Relaxed structures: Fd-3m Bi2Ru2O7(110) on F-43m AlSb(110)

1 cell of Bi2Ru2O7(110) on 3 of AlSb(110), with [1-10] along [1-1-2]; the film is strained by +4.0% and +4.0% in the plane and −2.7% along its normal. The learned potential PET-MAD placed the film on the substrate, for up to three pairs of terminations. DFT then relaxed up to 6 Å on each side of the interface, with the rest of the substrate held and the rest of the film rigid, and the same atoms of each slab alone.

The interface (33 Al, 16 Bi, 56 O, 16 Ru and 33 Sb atoms), relaxed in r2SCAN+rVV10:
154
Lattice="4.3594 6.1652 0 -8.7189 6.1652 0 0 0 50.4" pbc="T T F"
Sb -2.184 1.735 6.874
Sb -6.543 7.9 6.874
Sb -2.184 7.9 6.874
Al -0.007 0.486 7.684
Al -4.366 6.652 7.684
Al -0.007 6.652 7.684
Al -2.177 3.056 9.202
Al -6.537 9.221 9.202
Al -2.177 9.221 9.202
Sb -4.357 4.606 9.34
Sb 0.002 4.606 9.34
Sb -4.357 10.772 9.34
Al -0.001 0.02 11.5
Sb -2.178 1.57 11.455
Al -4.36 6.186 11.5
Al -0.001 6.186 11.5
Sb -6.538 7.736 11.455
Sb -2.178 7.736 11.455
Al -2.18 3.083 13.657
Al 2.18 3.083 13.657
Sb -4.359 4.624 13.657
Sb 0 4.624 13.657
Al -2.18 9.248 13.657
Sb -4.359 10.789 13.657
Al 0 0 15.837
Sb -2.18 1.541 15.837
Al -4.359 6.165 15.837
Al 0 6.165 15.837
Sb -6.539 7.707 15.837
Sb -2.18 7.707 15.837
Al -2.18 3.083 18.017
Al 2.18 3.083 18.017
Sb -4.359 4.624 18.017
Sb 0 4.624 18.017
Al -2.18 9.248 18.017
Sb -4.359 10.789 18.017
Al 0 0 20.196
Sb -2.18 1.541 20.196
Al -4.359 6.165 20.196
Al 0 6.165 20.196
Sb -6.539 7.707 20.196
Sb -2.18 7.707 20.196
Al -2.18 3.083 22.376
Al 2.18 3.083 22.376
Sb -4.359 4.624 22.376
Sb 0 4.624 22.376
Al -2.18 9.248 22.376
Sb -4.359 10.789 22.376
Al -4.402 6.141 24.539
Sb 2.252 7.624 24.504
Sb -6.521 7.762 24.509
Al -8.63 6.128 24.603
Al -0.017 6.211 24.574
Sb -2.246 7.692 24.597
Al 2.277 3.374 26.505
Sb -4.372 4.283 26.452
Al -2.073 3.024 26.63
Sb 0.007 4.721 26.806
Al -2.314 9.172 26.838
Sb -4.291 10.992 26.955
Sb -6.192 7.545 28.081
Al -4.372 5.695 28.594
Sb -2.249 7.295 28.889
Al 0.267 0.543 29.042
Sb -1.876 2.027 29.075
Al -0.242 5.544 29.376
O -4.897 5.281 30.18
O -3.147 7.823 30.645
O -8.004 6.388 30.7
O -5.303 9.659 30.789
O 0.518 5.072 30.894
Ru -1.31 3.864 31.018
Ru 0.885 7.204 30.984
Bi -5.609 7.358 30.999
Bi -3.297 10.216 31.082
O -3.01 2.946 31.34
O -0.04 2.696 31.756
O -2.344 5.26 31.929
O 2.417 6.486 31.916
O -0.587 7.707 32.106
Bi -4.407 4.277 32.312
Bi 2.1 4.295 32.36
Ru -0.106 0.932 32.522
Ru -2.396 7.183 32.487
O -4.324 6.688 32.917
O -2.758 9.114 32.931
O -4.279 11.247 32.866
O -6.949 7.538 32.993
O -3.438 3.674 34.163
O -0.84 1.3 34.254
O 0.878 5.127 34.283
O -1.689 6.599 34.278
O -6.161 5.191 34.446
Ru -5.646 7.136 34.365
O -5.141 9.108 34.438
Ru -3.452 10.206 34.413
Bi -1.318 4.359 34.492
Bi 0.951 7.263 34.582
O -4.315 6.631 35.755
O -6.923 7.692 35.8
O -2.559 9.172 35.771
O -4.365 11.267 35.819
Bi 2.103 3.853 35.92
Bi -4.65 4.338 35.961
Ru -0.218 1.033 36.104
Ru -2.369 7.162 36.108
O -0.388 2.98 36.445
O -2.176 5.13 36.377
O 2.193 6.777 36.424
O -0.379 7.579 36.399
O -5.722 4.939 37.838
O -5.596 9.459 37.829
Bi -3.523 10.397 37.84
O -2.988 2.965 37.928
Ru -1.256 4.049 37.861
O 0.428 5.199 37.935
O -8.194 6.676 37.865
Ru 0.909 7.157 37.867
O -2.86 7.477 37.863
Bi -5.714 7.192 38.047
O -0.424 2.925 39.174
O -2.116 5.157 39.24
O 2.275 6.606 39.195
O -0.435 7.707 39.234
Ru -0.211 1.055 39.586
Bi -4.616 3.777 39.588
Bi 2.029 4.386 39.589
Ru -2.354 7.107 39.59
O -4.313 6.817 39.929
O -6.961 7.537 39.916
O -4.385 11.299 39.915
O -2.527 9.189 39.964
O -0.954 1.534 41.324
O -1.631 6.618 41.335
Ru -5.623 7.174 41.324
O -5.959 5.113 41.438
O -5.304 9.234 41.43
Ru -3.456 10.241 41.447
O -3.585 3.39 41.719
Bi -1.31 4.115 41.688
O 1.012 4.805 41.721
Bi 0.91 7.169 41.971
O -6.985 7.638 42.641
O -4.204 11.524 42.609
O -4.288 6.708 42.676
O -2.712 9 42.665
Ru -0.222 0.979 42.961
Ru -2.331 7.207 42.989
Bi 1.974 3.554 43.173
Bi -4.558 4.628 43.18
O -0.182 2.927 43.356
O -2.379 5.234 43.359
O 2.357 6.893 43.542
O -0.549 7.429 43.547

The strained slab of Fd-3m Bi2Ru2O7(110) alone (16 Bi, 56 O and 16 Ru atoms), relaxed in r2SCAN+rVV10:
88
Lattice="4.3594 6.1652 0 -8.7189 6.1652 0 0 0 26.88" pbc="T T F"
Bi -5.894 7.371 7.026
O -5.616 9.942 6.988
O -5.557 5.302 7.129
O -8.102 6.48 7.224
Bi -3.511 10.243 7.333
O -3.735 7.91 7.366
O -2.759 2.82 7.905
Ru -1.29 4.071 7.929
O 0.177 5.383 7.937
Ru 0.814 7.247 7.949
O -2.548 5.453 8.148
O -0.93 7.792 8.054
O -0.018 2.75 8.242
O 2.524 6.495 8.366
Bi 2.087 4.273 8.744
Bi -4.574 4.425 8.784
Ru -2.573 7.28 8.813
Ru 0.007 0.901 8.883
O -6.715 7.574 9.155
O -2.645 9.223 9.341
O -4.297 11.205 9.278
O -4.264 6.533 9.528
O -1.574 6.671 10.577
O -0.493 1.313 10.654
O -3.414 3.53 10.702
O 0.879 5.068 10.822
O -6.114 5.207 10.784
Ru -5.6 7.178 10.77
O -5.097 9.121 10.821
Ru -3.444 10.228 10.799
Bi -1.293 4.303 10.866
Bi 0.798 7.257 10.922
O -4.296 6.67 12.151
O -6.904 7.731 12.197
O -2.54 9.211 12.167
O -4.347 11.306 12.215
Bi 2.121 3.892 12.316
Bi -4.631 4.377 12.358
Ru -0.199 1.071 12.5
Ru -2.351 7.2 12.505
O -0.369 3.018 12.841
O -2.157 5.168 12.774
O 2.212 6.816 12.821
O -0.36 7.618 12.796
O -5.703 4.978 14.234
O -5.577 9.497 14.226
Bi -3.504 10.436 14.237
O -2.969 3.004 14.324
Ru -1.237 4.088 14.257
O 0.447 5.238 14.331
O -8.175 6.715 14.261
Ru 0.927 7.196 14.264
O -2.841 7.516 14.26
Bi -5.695 7.231 14.444
O -0.406 2.964 15.571
O -2.097 5.196 15.637
O 2.293 6.645 15.591
O -0.416 7.746 15.63
Ru -0.192 1.094 15.983
Bi -4.597 3.816 15.984
Bi 2.048 4.425 15.985
Ru -2.336 7.146 15.986
O -4.294 6.855 16.325
O -6.942 7.576 16.312
O -4.366 11.338 16.311
O -2.508 9.228 16.361
O -0.935 1.573 17.72
O -1.613 6.657 17.732
Ru -5.604 7.213 17.721
O -5.94 5.152 17.834
O -5.285 9.273 17.827
Ru -3.437 10.28 17.843
O -3.567 3.429 18.116
Bi -1.291 4.154 18.084
O 1.031 4.844 18.117
Bi 0.928 7.208 18.368
O -6.966 7.677 19.037
O -4.186 11.563 19.006
O -4.27 6.747 19.072
O -2.693 9.039 19.062
Ru -0.203 1.018 19.358
Ru -2.312 7.246 19.385
Bi 1.992 3.593 19.57
Bi -4.54 4.667 19.576
O -0.163 2.966 19.752
O -2.36 5.273 19.756
O 2.376 6.931 19.938
O -0.53 7.468 19.943

The interface (33 Al, 16 Bi, 56 O, 16 Ru and 33 Sb atoms), relaxed in r2SCAN+rVV10:
154
Lattice="4.3594 6.1652 0 -8.7189 6.1652 0 0 0 50.4" pbc="T T F"
Sb -2.184 1.735 7.013
Sb -6.543 7.9 7.013
Sb -2.184 7.9 7.013
Al -0.007 0.486 7.823
Al -4.366 6.652 7.823
Al -0.007 6.652 7.823
Al -2.177 3.056 9.341
Al -6.537 9.221 9.341
Al -2.177 9.221 9.341
Sb -4.357 4.606 9.479
Sb 0.002 4.606 9.479
Sb -4.357 10.772 9.479
Al -0.001 0.02 11.639
Sb -2.178 1.57 11.594
Al -4.36 6.186 11.639
Al -0.001 6.186 11.639
Sb -6.538 7.736 11.594
Sb -2.178 7.736 11.594
Al -2.18 3.083 13.796
Al 2.18 3.083 13.796
Sb -4.359 4.624 13.796
Sb 0 4.624 13.796
Al -2.18 9.248 13.796
Sb -4.359 10.789 13.796
Al 0 0 15.976
Sb -2.18 1.541 15.976
Al -4.359 6.165 15.976
Al 0 6.165 15.976
Sb -6.539 7.707 15.976
Sb -2.18 7.707 15.976
Al -2.18 3.083 18.155
Al 2.18 3.083 18.155
Sb -4.359 4.624 18.155
Sb 0 4.624 18.155
Al -2.18 9.248 18.155
Sb -4.359 10.789 18.155
Al 0 0 20.335
Sb -2.18 1.541 20.335
Al -4.359 6.165 20.335
Al 0 6.165 20.335
Sb -6.539 7.707 20.335
Sb -2.18 7.707 20.335
Al -2.18 3.083 22.515
Al 2.18 3.083 22.515
Sb -4.359 4.624 22.515
Sb 0 4.624 22.515
Al -2.18 9.248 22.515
Sb -4.359 10.789 22.515
Al -4.419 6.179 24.643
Al 0.007 6.175 24.707
Sb -6.546 7.744 24.681
Sb -2.226 7.672 24.692
Sb 2.221 7.668 24.653
Al -4.321 12.292 24.771
Al -2.147 3.277 26.609
Sb -4.496 4.457 26.648
Al -2.4 9.278 26.819
Sb 0.114 4.619 26.88
Al -6.388 9.262 26.855
Sb -4.393 11.009 27.143
Sb -2.357 7.308 28.621
Sb -2.207 1.692 28.748
Al -4.477 5.736 28.903
Al 0.025 6.321 28.953
Sb -6.292 7.765 29.003
Al 0.114 0.527 29.461
O -4.378 4.851 30.405
O -2.509 2.53 30.576
O 0.058 5.917 30.647
O -2.764 7.695 30.559
Bi -2.912 9.924 31.025
Bi 0.282 3.613 31.05
Ru 2.01 6.57 31.132
O -0.29 0.703 31.173
Ru -4.689 6.898 31.152
O 2.147 4.673 31.52
O -6.409 6.145 31.633
O -4.7 8.761 31.705
Bi -3.567 3.794 32.149
O -1.381 9.3 32.382
O -1.151 4.399 32.574
O -3.759 6.172 32.729
O 1.288 2.558 32.779
Ru -7.764 6.66 32.837
O 1.23 7.179 32.76
Bi -1.221 6.654 32.94
Ru -5.676 9.809 32.94
O -3.841 10.822 32.896
O -0.52 1.041 34.085
O 2.219 4.763 34.261
O -6.511 6.185 34.306
O -4.786 8.697 34.36
Bi -0.418 3.288 34.511
Ru 1.931 6.692 34.55
Bi -2.286 10.019 34.484
Ru -4.506 6.652 34.579
O -0.035 6.294 34.847
O -2.548 2.538 34.943
O -2.565 7.023 34.88
O -4.399 4.749 35.017
O 0.969 2.747 36.306
Ru -3.497 3.637 36.328
O 2.467 6.374 36.331
Ru -1.301 6.694 36.335
O -5.277 7.176 36.333
Bi -5.589 9.619 36.308
O -3.516 10.558 36.297
O -1.764 4.721 36.396
O -0.821 8.652 36.402
Bi -7.757 6.659 36.515
O -2.567 2.584 37.818
O -4.373 4.679 37.771
O -0.009 6.159 37.8
O -2.617 7.22 37.755
Bi -0.316 3.833 37.92
Bi -2.282 9.513 37.961
Ru -4.563 6.689 38.108
Ru 2.005 6.653 38.104
O -0.406 0.909 38.424
O 2.175 4.706 38.445
O -6.553 6.272 38.399
O -4.756 8.722 38.377
Bi -3.408 3.575 39.641
O -1.092 8.905 39.72
O -1.31 4.446 39.772
Ru -5.661 9.799 39.813
O 1.375 2.479 39.939
O -4.221 6.378 39.901
Ru -7.845 6.671 39.85
Bi -0.988 6.682 39.898
O 1.307 7.114 39.907
O -3.978 10.901 39.935
O -4.792 8.773 41.336
O -0.366 0.969 41.384
O 2.162 4.609 41.357
O -6.631 6.179 41.414
Bi -2.525 9.97 41.545
Bi 0.082 3.459 41.556
Ru -4.587 6.69 41.708
Ru 2.024 6.663 41.8
O -2.654 7.272 41.937
O -2.417 2.44 42.041
O 0.071 6.087 42.006
O -4.598 4.725 42.097
Ru -3.482 3.578 43.129
Ru -1.335 6.677 43.195
O 0.989 2.702 43.31
O -2.201 4.986 43.335
Bi -8.025 6.6 43.315
O -0.434 8.357 43.344
Bi -5.59 9.54 43.271
O -3.499 10.511 43.321
O 2.786 6.162 43.427
O -5.18 7.277 43.364

The strained slab of Fd-3m Bi2Ru2O7(110) alone (16 Bi, 56 O and 16 Ru atoms), relaxed in r2SCAN+rVV10:
88
Lattice="4.3594 6.1652 0 -8.7189 6.1652 0 0 0 26.88" pbc="T T F"
O 1.354 6.417 6.613
O -4.131 4.86 7.544
O -2.215 2.58 7.748
O -2.788 7.359 7.679
Bi -2.936 9.526 7.833
Bi -0.106 3.251 7.86
O -0.305 1.015 8.135
Ru -4.571 6.623 8.066
Ru 2.188 6.753 8.051
O -4.81 8.695 8.39
O 2.39 4.924 8.54
O -6.329 6.407 8.496
Bi -3.432 3.686 9.208
O -1.165 4.399 9.354
O -1.456 9.096 9.353
O 1.193 2.627 9.632
Ru -7.772 6.691 9.646
O 1.184 7.156 9.572
O -3.785 6.172 9.739
O -3.822 10.793 9.702
Bi -1.5 6.803 9.788
Ru -5.686 9.861 9.759
O -0.5 1.063 10.976
O -6.523 6.192 11.143
O -4.933 8.674 11.146
O 2.223 4.766 11.199
Bi -0.355 3.31 11.359
Bi -2.283 10.093 11.35
Ru -4.572 6.696 11.482
Ru 1.875 6.706 11.453
O -2.597 7.137 11.749
O -2.559 2.565 11.812
O -0.022 6.428 11.79
O -4.428 4.793 11.924
O 0.956 2.79 13.191
Ru -3.51 3.68 13.214
O 2.453 6.417 13.216
Ru -1.315 6.737 13.22
O -5.29 7.219 13.218
Bi -5.602 9.662 13.193
O -3.529 10.601 13.182
O -1.778 4.764 13.281
O -0.834 8.695 13.288
Bi -7.771 6.702 13.4
O -2.631 7.263 14.64
O -2.58 2.627 14.704
O -4.386 4.723 14.656
O -0.022 6.202 14.686
Bi -0.329 3.876 14.805
Bi -2.295 9.556 14.847
Ru -4.576 6.733 14.993
Ru 1.991 6.696 14.989
O -0.42 0.952 15.31
O 2.161 4.749 15.33
O -6.567 6.315 15.285
O -4.77 8.765 15.263
Bi -3.422 3.619 16.526
O -1.106 8.948 16.606
O -1.323 4.489 16.657
Ru -7.858 6.715 16.736
Ru -5.674 9.842 16.698
O 1.362 2.522 16.824
O -4.234 6.421 16.787
Bi -1.001 6.725 16.783
O 1.294 7.157 16.793
O -3.991 10.944 16.821
O 2.148 4.652 18.242
O -4.806 8.816 18.221
O -0.379 1.012 18.269
O -6.644 6.222 18.299
Bi 0.069 3.502 18.441
Bi -2.538 10.013 18.43
Ru -4.6 6.734 18.594
Ru 2.01 6.706 18.685
O -2.668 7.315 18.822
O -2.431 2.483 18.927
O 0.057 6.13 18.891
O -4.611 4.768 18.982
Ru -3.495 3.621 20.014
Ru -1.348 6.72 20.081
O 0.976 2.745 20.195
O -2.215 5.029 20.221
Bi -8.038 6.643 20.2
O -5.193 7.32 20.25
O -0.448 8.4 20.23
Bi -5.604 9.583 20.156
O -3.512 10.555 20.206
O 2.773 6.206 20.313

The interface (33 Al, 16 Bi, 56 O, 16 Ru and 33 Sb atoms), relaxed in r2SCAN+rVV10:
154
Lattice="4.3594 6.1652 0 -8.7189 6.1652 0 0 0 51.84" pbc="T T F"
Sb -2.184 1.735 6.788
Sb -6.543 7.9 6.788
Sb -2.184 7.9 6.788
Al -0.007 0.486 7.598
Al -4.366 6.652 7.598
Al -0.007 6.652 7.598
Al -2.177 3.056 9.116
Al -6.537 9.221 9.116
Al -2.177 9.221 9.116
Sb -4.357 4.606 9.255
Sb 0.002 4.606 9.255
Sb -4.357 10.772 9.255
Al -0.001 0.02 11.414
Sb -2.178 1.57 11.369
Al -4.36 6.186 11.414
Al -0.001 6.186 11.414
Sb -6.538 7.736 11.369
Sb -2.178 7.736 11.369
Al -2.18 3.083 13.571
Al 2.18 3.083 13.571
Sb -4.359 4.624 13.571
Sb 0 4.624 13.571
Al -2.18 9.248 13.571
Sb -4.359 10.789 13.571
Al 0 0 15.751
Sb -2.18 1.541 15.751
Al -4.359 6.165 15.751
Al 0 6.165 15.751
Sb -6.539 7.707 15.751
Sb -2.18 7.707 15.751
Al -2.18 3.083 17.931
Al 2.18 3.083 17.931
Sb -4.359 4.624 17.931
Sb 0 4.624 17.931
Al -2.18 9.248 17.931
Sb -4.359 10.789 17.931
Al 0 0 20.111
Sb -2.18 1.541 20.111
Al -4.359 6.165 20.111
Al 0 6.165 20.111
Sb -6.539 7.707 20.111
Sb -2.18 7.707 20.111
Al -2.18 3.083 22.29
Al 2.18 3.083 22.29
Sb -4.359 4.624 22.29
Sb 0 4.624 22.29
Al -2.18 9.248 22.29
Sb -4.359 10.789 22.29
Al -0.012 0.037 24.436
Sb -2.155 7.658 24.403
Sb -2.186 1.578 24.507
Al 0.035 6.129 24.518
Al -4.353 6.159 24.452
Sb -6.524 7.713 24.471
Al -2.154 9.393 26.388
Sb -4.312 4.618 26.619
Sb -4.386 10.772 26.587
Al 2.132 3.047 26.678
Sb 0.004 4.631 26.747
Al -2.132 3.009 26.784
Al 0.203 0.402 28.324
Sb -2.222 7.579 28.328
Al -4.612 6.375 28.61
Al 0.135 6.314 28.881
Sb -1.988 1.565 29.05
Sb -6.549 8.083 29.069
O -4.348 5.627 30.168
O -2.37 8.281 30.207
Bi -4.413 3.299 30.499
O -0.373 6.291 30.598
Ru -2.428 6.168 30.716
O -2.432 4.271 31.063
O -5.587 3.99 32.115
O -3.871 11.761 32.219
O -3.159 6.818 32.303
O 0.908 8.313 32.3
O -5.703 8.574 32.299
Ru -1.618 3.212 32.427
Ru 0.433 6.202 32.412
Bi -6.016 6.289 32.432
O 0.064 4.265 32.455
Bi -3.716 9.363 32.474
O -0.635 1.908 33.424
O 1.971 5.7 33.448
O -0.775 6.857 33.675
Bi 1.609 3.282 33.782
O -2.556 4.225 33.753
Ru 3.961 6.209 33.882
Bi -0.318 9.343 33.968
Ru -2.697 6.263 34.075
O -4.678 5.83 34.334
O -7.228 6.679 34.349
O -4.649 10.41 34.348
O -2.95 8.289 34.415
O 3.167 6.677 35.747
O 0.744 4.057 35.757
O -2.181 5.775 35.843
Ru -5.955 6.289 35.834
Ru -3.786 9.371 35.837
Bi 0.929 6.309 35.947
O -5.473 8.258 35.892
O 0.825 8.593 35.855
O -2.103 10.502 35.928
Bi -1.508 3.298 36.093
O -4.666 5.774 37.326
O -7.243 6.779 37.278
O -2.824 8.336 37.308
O -4.694 10.442 37.262
Bi -0.734 9.401 37.427
Bi 1.975 3.196 37.469
Ru -2.619 6.273 37.611
Ru 3.877 6.287 37.615
O -0.752 2.138 37.907
O -2.366 4.296 37.932
O 1.896 5.793 37.885
O -0.727 6.762 37.952
Bi -5.866 6.27 39.2
Ru 0.603 6.348 39.341
O -5.798 8.515 39.336
Ru -1.656 3.182 39.394
O -3.373 6.774 39.397
O 1.226 8.146 39.403
Bi -3.62 9.087 39.445
O -1.538 10.131 39.401
O -4.363 12.151 39.355
O 0.084 4.333 39.468
O -2.561 4.329 40.773
O -0.681 6.727 40.837
O -0.673 2.201 40.902
O 1.84 5.751 40.856
Bi 1.471 3.348 40.971
Ru 3.906 6.262 41.132
Ru -2.595 6.229 41.28
Bi -4.769 3.494 41.391
O -7.272 6.79 41.41
O -4.672 10.424 41.393
O -2.886 8.206 41.522
O -4.553 5.758 41.695
Bi 0.453 6.316 42.738
Ru -3.79 9.45 42.747
O -2.14 10.529 42.705
Ru -6.126 6.305 42.84
O 3.17 6.785 42.838
O -1.814 5.78 42.931
O 0.766 8.509 42.943
Bi -1.506 3.005 43.021
O 0.911 3.864 43.104
O -5.397 8.221 43.141
O -7.489 6.589 44.101
O -4.62 10.469 44.186
Ru 3.822 6.382 44.582
Bi 2.235 3.354 44.675
O -0.878 2.025 44.937
O 2.222 5.617 45.102

The strained slab of Fd-3m Bi2Ru2O7(110) alone (16 Bi, 56 O and 16 Ru atoms), relaxed in r2SCAN+rVV10:
88
Lattice="4.3594 6.1652 0 -8.7189 6.1652 0 0 0 30.24" pbc="T T F"
O -3.139 6.015 7.272
Bi -0.091 8.985 8.464
O -2.124 8.306 8.559
Ru -2.23 6.346 8.66
O -0.3 6.595 8.768
O -2.092 4.437 9.136
O -5.225 4.199 9.86
O -3.248 6.75 10.176
O -5.56 8.671 10.153
O -3.759 11.691 10.197
Bi -5.998 6.318 10.33
O 1.001 8.329 10.297
Ru -1.512 3.275 10.423
Bi -3.569 9.31 10.396
O 0.164 4.281 10.53
Ru 0.518 6.239 10.475
O -0.676 1.844 11.321
O 2.107 5.624 11.377
O -0.824 6.892 11.581
O -2.525 4.238 11.746
Bi 1.845 3.369 11.764
Ru 4.026 6.197 11.832
Bi -4.62 3.357 11.886
Ru -2.669 6.273 12.026
O -4.674 5.805 12.248
O -7.164 6.643 12.292
O -4.64 10.415 12.339
O -2.966 8.235 12.413
O -3.526 2.538 13.739
O 0.838 4.139 13.685
O 3.194 6.693 13.695
O -2.14 5.78 13.796
Ru -5.931 6.29 13.788
Ru -3.754 9.366 13.797
Bi 0.964 6.345 13.919
O -5.442 8.255 13.861
O -2.066 10.501 13.88
Bi -1.474 3.337 14.037
O -7.214 6.788 15.232
O -4.665 10.452 15.216
O -4.637 5.784 15.279
O -2.795 8.346 15.261
Bi 2.004 3.206 15.422
Bi -0.704 9.411 15.381
Ru -2.59 6.283 15.565
Ru 3.906 6.297 15.569
O 1.926 5.803 15.838
O -0.723 2.148 15.86
O -2.337 4.306 15.885
O -0.697 6.772 15.906
Bi -5.837 6.28 17.154
Ru -1.627 3.191 17.347
Ru 0.632 6.358 17.295
O -5.768 8.525 17.29
O -4.334 12.161 17.308
O 0.113 4.343 17.422
O -3.344 6.784 17.35
O 1.255 8.156 17.356
Bi -3.591 9.097 17.398
O -1.509 10.141 17.355
O -2.532 4.338 18.726
O 1.869 5.761 18.81
O -0.652 6.737 18.79
O -0.644 2.211 18.856
Bi 1.5 3.358 18.924
Ru 3.935 6.272 19.086
Ru -2.565 6.239 19.233
Bi -4.74 3.504 19.344
O -4.642 10.434 19.347
O -7.243 6.8 19.363
O -2.857 8.216 19.475
O -4.524 5.768 19.648
Bi 0.482 6.326 20.692
Ru -3.761 9.459 20.701
O -2.11 10.539 20.659
Ru -6.097 6.315 20.793
O 3.199 6.795 20.792
O -1.785 5.79 20.884
O 0.795 8.519 20.897
Bi -1.477 3.014 20.974
O 0.94 3.873 21.058
O -5.367 8.231 21.094
O -7.46 6.599 22.054
O -4.591 10.478 22.139
Ru 3.852 6.392 22.536
Bi 2.264 3.364 22.629
O -0.849 2.035 22.89
O 2.251 5.627 23.056
